Relaxed structures: amorphous In64Si21W15 oxide

A learned potential made each cell by melting and quenching, and DFT then relaxed it at 0 K.

A cell of the glass, with its volume free (In22O62Si7W5), relaxed in r2SCAN+rVV10:
96
Lattice="10.8475 0 0 0 10.8475 0 0 0 10.8475" pbc="T T T"
O 3.92 0.304 0.145
O 8.907 6.418 0.106
O 7.758 3.511 0.224
O 1.133 0.406 0.383
In 1.059 2.824 0.573
Si 7.711 7.349 0.619
O 6.616 1.089 0.667
Si 3.833 9.613 0.709
O 6.368 6.392 0.761
O 1.887 6.073 0.995
O 0.202 8.482 1.018
O 5.267 9.286 1.43
In 7.357 10.183 1.466
In 4.571 1.971 1.633
W 0.353 10.149 1.608
O 9.474 10.606 1.561
O 2.82 3.31 1.741
In 7.059 4.635 1.839
O 2.62 9.431 1.78
O 7.718 8.15 2.059
O 0.316 2.11 2.422
In 5.526 7.47 2.509
O 5.847 3.253 2.742
W 2.296 5.675 2.674
O 4.09 5.68 2.834
O 8.842 4.842 2.863
O 3.64 0.895 3.212
O 6.743 0.035 3.385
O 0.835 10.339 3.379
In 2.151 2.348 3.528
In 10.016 3.375 3.534
O 1.227 4.492 3.539
O 6.505 5.974 3.545
O 1.919 7.169 3.555
In 3.18 9.803 3.721
O 4.741 8.483 4.117
O 8.525 2.039 4.344
In 5.298 4.435 4.416
O 9.931 7.212 4.403
In 8.324 6.108 4.546
O 9.199 10.259 4.5
O 3.699 3.187 4.743
W 7.747 0.4 4.797
In 0.771 7.347 5.409
O 1.483 1.536 5.489
O 2.011 9.268 5.473
In 0.167 10.622 5.502
O 10.183 3.871 5.56
O 7.166 4.504 5.687
In 5.731 8.5 5.912
O 4.114 10.564 6.028
O 6.746 1.679 6.091
O 6.996 10.099 6.091
In 3.697 1.785 6.17
O 4.578 5.54 6.173
O 7.019 6.949 6.178
O 1.818 5.9 6.321
In 8.419 2.972 6.388
O 9.408 0.824 6.745
O 10.724 8.835 6.712
Si 3.065 9.508 6.733
In 0.735 3.079 6.875
O 3.915 8.121 6.93
Si 3.147 5.306 6.958
O 2.734 3.668 7.187
W 6.612 5.477 7.409
In 6.208 0.607 7.826
O 9.772 2.937 8.041
O 5.668 4.047 7.953
O 0.775 1.151 8.118
O 8.224 5.11 8.107
O 2.43 9.869 8.129
O 4.265 1.478 8.157
O 8.669 8.193 8.243
Si 10.293 8.509 8.24
O 6.005 9.295 8.381
W 9.872 0.818 8.638
O 3.396 5.665 8.565
O 6.059 6.656 8.657
O 8.09 10.668 8.838
O 0.269 7.308 8.888
In 4.257 7.589 8.926
Si 7.543 9.126 8.92
O 7.151 2.129 8.973
In 3.969 3.544 9.118
O 10.469 9.931 9.088
In 2.531 0.603 9.412
In 9.17 4.08 9.697
O 2.267 2.633 9.787
O 9.799 1.702 10.179
O 3.464 8.532 10.431
Si 6.726 2.358 10.5
O 7.481 8.7 10.506
O 5.23 3.038 10.697
O 0.037 4.498 10.674
In 0.147 6.624 10.807

A cell of the glass, with its volume free (In22O64Si8W5), relaxed in r2SCAN+rVV10:
99
Lattice="10.8309 0 0 0 10.8309 0 0 0 10.8309" pbc="T T T"
O 3.943 4.794 0.085
O 6.553 3.755 0.247
In 2.161 3.401 0.339
In 8.805 3.207 0.511
Si 0.99 7.699 0.538
In 10.777 0.077 0.692
O 4.35 7.288 0.852
O 7.06 7.449 0.877
O 3.841 10.215 0.951
O 1.696 1.182 1.091
O 3.895 2.22 1.148
O 0.141 3.344 1.066
O 10.461 7.075 1.161
In 5.955 9.307 1.188
O 6.573 0.705 1.397
O 9.149 1.31 1.406
Si 3.237 0.782 1.563
In 5.835 2.687 1.867
O 2.262 5.066 1.942
O 8.214 9.627 1.939
W 3.788 6.02 2.04
O 1.901 7.746 1.969
Si 7.987 0.367 2.165
In 8.596 7.53 2.306
O 7.812 3.51 2.363
O 5.078 4.911 2.599
In 0.321 2.335 2.837
O 0.005 0.087 2.898
In 3.13 9.154 2.901
O 3.189 0.437 3.169
O 9.287 5.562 3.169
O 5.229 9.379 3.179
In 0.481 6.391 3.289
O 10.328 8.284 3.507
Si 8.586 4.159 3.624
O 3.742 7.046 3.59
O 7.806 0.682 3.738
O 5.281 2.328 3.784
Si 0.013 9.716 4.022
O 9.585 2.922 4.114
O 0.731 4.51 4.091
O 1.694 2.263 4.425
O 7.669 7.62 4.359
O 1.589 9.568 4.492
In 5.681 8.041 4.677
In 5.891 0.62 4.764
In 5.327 4.112 4.796
O 7.525 4.417 4.838
Si 1.744 3.779 5.084
O 3.173 4.549 5.059
In 2.405 0.512 5.275
O 9.889 10.252 5.258
In 9.004 1.364 5.394
O 1.303 6.792 5.424
O 5.458 6.092 5.548
In 3.33 6.547 5.91
O 6.356 9.688 5.884
O 4.242 0.319 6.081
O 7.164 1.672 6.123
In 7.655 6.095 6.066
O 9.616 7.177 6.099
O 4.034 8.523 6.082
In 8.375 8.922 6.103
O 4.895 3.123 6.556
O 1.5 3.462 6.7
Si 0.294 7.105 6.683
O 9.93 2.208 7.04
O 1.36 0.803 7.097
O 7.225 7.637 7.406
O 0.758 8.451 7.41
W 4.695 9.72 7.459
O 8.31 4.853 7.726
O 0.286 5.829 7.738
O 8.613 10.339 7.689
In 6.29 2.263 7.826
In 3.42 3.82 7.766
O 3.259 5.85 7.846
W 0.552 2.256 8.09
O 5.92 0.119 8.218
O 3.192 10.185 8.291
O 4.904 8.339 8.648
In 1.141 9.958 8.62
W 9.618 5.393 8.817
O 10.574 3.658 9.035
O 2.175 2.862 9.139
O 5.006 3.257 9.128
O 9.256 7.129 9.134
W 7.846 10.733 9.241
O 0.294 0.927 9.396
O 7.766 1.724 9.43
O 5.755 5.831 9.475
In 7.152 7.388 9.533
In 3.723 6.826 9.593
O 6.748 9.48 10.036
Si 5.406 4.418 10.185
O 1.772 6.816 10.277
O 9.195 10.303 10.285
O 8.949 4.999 10.471
O 0.899 9.232 10.709

A cell of the glass, with its volume free (In22O62Si7W5), relaxed in r2SCAN+rVV10:
96
Lattice="10.7424 0 0 0 10.7424 0 0 0 10.7424" pbc="T T T"
O 6.474 2.553 0.048
In 1.419 7.4 0.003
W 2.746 0.951 0.262
O 10.483 9.869 0.416
O 7.656 7.976 0.473
In 6.773 9.921 0.538
O 3.355 9.71 0.58
O 9.327 2.152 0.915
O 4.583 4.199 1.035
O 4.323 1.51 1.088
O 10.406 7.124 1.138
Si 5.377 2.78 1.212
O 4.883 7.242 1.298
In 2.505 4.059 1.512
O 1.586 0.756 1.558
In 10.033 5.124 1.584
O 8.043 4.765 1.683
O 8.359 10.634 1.745
O 2.37 7.639 1.843
In 6.753 6.414 1.997
In 9.425 8.747 2.029
W 3.939 8.781 2.119
O 5.47 9.749 2.115
O 6.155 2.641 2.638
O 0.98 4.905 2.649
In 8.144 1.804 2.713
O 3.005 2.905 3.159
O 7.692 7.98 3.208
O 2.94 9.809 3.294
In 1.373 6.967 3.619
O 10.535 8.276 3.703
O 5.875 5.646 3.813
O 3.168 5.703 3.777
In 2.294 1.04 3.869
O 9.537 2.754 3.879
O 4.466 7.929 3.874
O 0.088 0.406 3.997
Si 4.522 6.37 4.364
O 7.299 1.298 4.593
In 2.048 4.157 4.628
In 5.424 2.487 4.67
Si 7.434 8.502 4.732
O 4.204 0.889 4.782
Si 10.439 1.783 4.788
O 6.199 9.636 4.978
O 1.145 2.443 5.135
O 0.619 5.573 5.162
O 8.545 9.703 5.194
In 0.309 9.419 5.331
In 3.87 9.638 5.337
O 2.055 8.008 5.407
O 8.719 5.011 5.489
Si 7.29 0.024 5.58
O 3.798 3.586 5.842
O 7.294 7.454 5.878
O 1.925 10.728 5.935
In 6.698 5.565 6.046
O 4.601 6.291 5.987
O 6.516 3.515 6.112
Si 10.085 5.579 6.156
O 9.846 1.513 6.305
In 8.547 3.131 6.669
O 9.989 7.139 6.655
O 7.019 0.451 7.062
In 2.89 7.102 7.172
O 3.935 8.9 7.208
O 10.247 4.483 7.365
O 10.74 9.502 7.466
In 1.054 0.809 7.612
O 2.343 5.164 7.561
W 3.594 3.509 7.651
O 4.535 2.03 8.048
O 1.929 2.782 8.019
Si 10.276 8.038 7.981
O 7.577 5.878 8.148
O 7.929 2.867 8.605
O 4.609 4.628 8.67
In 6.464 1.422 8.781
O 0.674 7.217 8.799
O 6.007 8.098 8.891
O 8.923 8.141 8.889
In 0.837 4.622 8.964
In 4.087 9.408 9.138
O 2.442 0.204 9.309
O 10.632 1.281 9.318
W 7.392 7.175 9.369
O 3.274 7.505 9.478
O 8.141 0.17 9.819
O 5.485 10.681 9.872
In 7.975 3.999 10.315
O 9.999 4.598 10.307
In 4.34 5.881 10.36
O 6.592 5.785 10.479
O 2.286 2.645 10.615
O 2.156 5.356 10.616
W 9.65 0.644 10.654

A cell of the glass, with its volume free (In22O65Si7W6), relaxed in r2SCAN+rVV10:
100
Lattice="10.9417 0 0 0 10.9417 0 0 0 10.9417" pbc="T T T"
In 2.514 8.094 0.043
O 3.963 6.565 0.056
O 10.328 4.349 0.189
O 6.219 7.794 0.175
O 10.008 0.58 0.621
O 8.906 6.593 0.577
O 1.514 9.736 0.799
O 2.302 4.088 0.9
W 6.363 3.787 0.952
W 10.608 6.806 1.055
O 2.438 1.441 1.233
O 5.366 2.343 1.201
O 7.929 9.829 1.26
O 4.133 10.156 1.323
In 5.929 9.353 1.77
Si 2.062 2.868 1.966
O 7.749 3.927 2.049
In 3.413 5.532 2.038
O 2.147 7.173 2.036
O 5.437 5.004 2.11
O 10.566 8.287 2.135
In 9.775 3.894 2.152
O 10.85 5.694 2.438
In 9.717 10.264 2.356
O 0.525 2.747 2.5
In 2.403 10.577 2.552
O 8.729 1.464 2.936
O 2.989 3.32 3.209
O 0.45 0.092 3.298
O 6.161 8.059 3.299
O 6.277 10.819 3.602
O 8.179 5.96 3.697
O 6.072 2.686 3.821
In 1.18 7.705 3.795
In 6.142 6.075 3.947
W 7.199 1.397 3.986
O 4.034 6.01 4.079
O 2.707 9.145 4.133
In 10.665 1.818 4.295
O 9.516 3.708 4.284
O 8.809 9.924 4.443
O 3.19 0.592 4.561
Si 8.651 4.973 4.876
O 1.517 5.877 4.89
In 6.74 9.129 4.976
O 0.134 8.725 5.138
In 2.85 2.556 5.151
Si 3.113 5.812 5.404
Si 3.285 10.084 5.358
Si 10.052 9.872 5.542
O 7.267 4.512 5.643
O 7.735 1.511 5.67
O 0.801 2.915 5.795
O 4.744 9.531 5.77
O 10.535 0.467 5.931
O 9.451 5.796 6.042
O 6.325 7.256 5.989
O 3.317 4.353 6.065
O 3.166 6.978 6.469
In 0.424 5.261 6.564
O 7.151 9.991 6.847
O 2.5 10.126 6.806
O 9.554 9.324 7.018
O 3.144 2.041 7.21
In 7.302 2.969 7.192
In 7.462 6.244 7.356
In 4.613 7.999 7.361
In 0.047 1.966 7.563
O 5.422 3.976 7.563
O 0.364 7.198 7.839
O 6.112 1.363 7.942
O 9.008 2.057 8.242
W 3.862 3.403 8.155
O 10.926 4.261 8.259
O 7.845 4.6 8.389
Si 2.294 9.923 8.411
W 6.601 10.65 8.401
W 10.274 8.445 8.458
O 8.634 7.504 8.648
O 5.176 9.608 8.599
O 0.63 9.989 8.644
O 2.754 4.749 8.665
O 5.654 6.794 8.728
O 2.829 8.47 8.911
O 8.209 10.177 9.323
O 2.792 0.125 9.455
O 0.783 2.167 9.518
In 9.202 3.72 9.544
O 4.156 2.648 9.74
In 1.23 4.311 10.019
Si 5.447 6.575 10.32
O 10.275 8.498 10.335
O 6.157 0.199 10.412
In 0.9 0.43 10.613
O 6.086 5.073 10.561
In 8.122 8.383 10.604
O 7.592 2.817 10.701
O 0.956 6.494 10.703
In 8.095 0.772 10.919
In 4.24 0.867 10.881

A cell of the glass, with its volume free (In22O62Si7W5), relaxed in r2SCAN+rVV10:
96
Lattice="10.7098 0 0 0 10.7098 0 0 0 10.7098" pbc="T T T"
O 9.288 0.496 0.032
In 10.407 6.867 0.159
In 1.727 3.959 0.386
Si 0.042 0.945 0.627
O 1.07 8.544 0.642
O 7.909 8.568 0.63
W 4.554 5.488 0.673
W 6.299 9.361 0.705
O 0.186 2.539 0.939
O 3.663 7.03 0.909
O 4.031 10.133 1.239
O 8.944 6.132 1.421
O 7.936 2.674 1.58
O 6.743 0.165 1.68
O 3.484 4.245 1.712
In 9.401 4.082 1.757
O 0.231 0.032 1.973
O 0.694 5.05 2.004
Si 0.693 9.194 2.109
O 5.582 5.588 2.327
O 5.811 8.349 2.253
Si 4.004 0.413 2.571
O 4.936 1.762 2.602
In 8.269 7.742 2.577
O 10.311 8.179 2.742
In 3.688 7.982 2.797
O 2.545 1.116 2.864
O 1.983 9.116 3.107
In 7.025 1.633 3.202
In 3.479 3.064 3.486
Si 1.153 5.315 3.55
O 6.82 3.757 3.73
O 2.284 6.515 3.729
O 4.389 10.132 3.844
O 9.535 3.74 3.891
W 6.044 5.272 4.099
O 7.588 6.43 4.082
O 7.888 9.262 4.055
O 1.733 3.985 4.236
O 8.769 1.251 4.489
O 10.653 5.973 4.476
O 4.882 7.156 4.462
In 5.982 8.925 4.577
In 1.682 0.521 4.709
O 4.426 4.601 4.73
In 0.493 7.94 4.79
O 0.114 9.946 4.759
Si 9.616 2.536 4.977
O 6.192 1.585 5.158
O 3.129 2.036 5.351
In 8.894 5.408 5.449
O 0.347 2.03 5.52
In 8.999 10.1 5.632
In 3.389 6.32 5.71
O 6.676 5.117 6.006
In 4.563 0.706 6.177
O 9.43 7.813 6.236
O 2.005 7.957 6.2
O 8.866 3.315 6.272
In 1.806 3.322 6.479
O 5.514 9.547 6.464
O 2.736 10.405 6.46
In 6.732 2.933 6.645
O 1.952 5.341 6.821
Si 1.938 9.224 7.251
O 0.474 9.847 7.473
O 9.324 5.686 7.586
O 4.38 6.476 7.592
O 8.344 10.229 7.565
O 5.535 1.672 7.78
Si 9.045 7.319 7.754
O 3.297 3.013 7.982
O 0.267 3.456 8.027
O 7.423 7.516 7.996
In 6.191 5.838 8.231
In 6.447 9.484 8.247
O 7.324 4.117 8.332
W 9.291 3.798 8.531
In 2.541 6.26 8.617
O 2.476 8.503 8.649
O 8.748 2.104 8.821
In 9.893 10.222 8.99
O 3.877 0.277 9.116
O 9.818 7.93 9.065
W 4.12 2.07 9.281
O 6.691 10.637 9.926
O 3.58 4.878 9.952
O 1.137 5.7 10.015
O 5.365 8.616 10.018
O 0.994 0.328 10.142
O 5.554 2.701 10.221
O 9.459 4.423 10.178
In 2.678 9.749 10.326
O 6.01 5.788 10.38
In 7.445 1.725 10.548
O 2.854 2.288 10.559

A cell of the glass, with its volume free (In22O62Si7W5), relaxed in r2SCAN+rVV10:
96
Lattice="10.7782 0 0 0 10.7782 0 0 0 10.7782" pbc="T T T"
O 7.451 0.881 0.038
O 7.143 4.895 0.072
O 8.14 7.295 0.137
O 9.535 10.106 0.081
W 9.083 1.346 0.537
O 0.658 7.487 0.572
O 3.963 9.979 0.577
Si 2.679 0.148 0.745
O 4.349 3.901 0.955
O 3.252 6.262 0.983
Si 4.527 2.318 1.072
In 5.953 10.612 1.064
O 8.725 2.857 1.457
O 5.744 7.169 1.458
O 1.054 3.584 1.609
Si 7.339 7.533 1.577
In 10.713 9.353 1.614
O 3.168 1.487 1.698
O 10.299 0.811 1.903
In 1.283 5.752 1.868
O 1.842 10.113 1.878
O 5.777 1.901 1.995
O 7.542 9.095 2.028
In 4.823 5.473 2.336
O 7.992 6.496 2.611
In 8.66 4.439 2.872
O 5.191 10.228 2.995
In 0.603 2.162 3.124
O 10.41 5.592 3.078
O 6.504 4.394 3.343
O 3.504 4.296 3.525
In 3.291 0.01 3.614
O 2.065 6.784 3.605
O 10.338 8.809 3.558
In 6.01 2.392 4.003
O 7.595 0.95 4.087
O 9.567 2.782 4.114
In 6.82 9.622 4.052
O 1.364 0.49 4.344
O 4.651 6.56 4.322
In 9.367 7.12 4.252
O 4.031 1.8 4.469
O 1.56 3.066 4.746
O 3.393 8.98 4.693
O 7.422 7.883 4.84
Si 8.73 1.678 5.024
In 6.539 5.979 4.974
W 2.999 7.267 5.029
W 3.336 3.533 5.135
O 8.539 5.312 5.06
In 0.233 9.629 5.36
O 5.217 3.692 5.636
O 9.799 0.677 5.69
O 6.011 10.477 5.835
O 2.793 5.181 6.007
O 7.909 2.662 6.074
O 1.596 7.811 6.135
In 1.038 1.554 6.322
O 9.759 8.15 6.259
In 9.367 4.187 6.558
O 2.9 2.517 6.834
O 3.902 7.43 6.934
O 6.134 5.898 7.023
O 1.253 10.418 7.024
O 0.177 3.155 7.293
O 10.569 5.809 7.259
In 6.336 3.605 7.459
Si 10.034 7.303 7.597
W 6.074 10.454 7.591
In 1.58 4.663 7.689
Si 5.288 7.079 7.728
O 6.026 8.517 7.731
In 2.665 9.11 7.665
O 5.932 1.514 7.85
O 7.817 10.363 8.089
O 4.18 10.493 8.103
O 8.114 4.451 8.313
O 8.645 7.161 8.512
In 3.857 1.901 8.628
O 4.76 3.854 8.666
O 0.25 8.014 8.698
O 2.344 3.458 9.31
O 4.933 6.658 9.273
O 1.83 5.977 9.359
O 2.564 8.453 9.663
In 8.165 9.059 9.674
W 8.364 5.567 9.821
Si 1.293 7.441 9.838
O 9.929 2.028 9.894
In 3.747 5.003 10.02
O 1.906 0.772 10.258
O 6.18 9.267 10.255
O 9.903 5.038 10.425
O 4.73 1.551 10.465
In 1.005 2.666 10.557
In 4.435 8.068 10.759
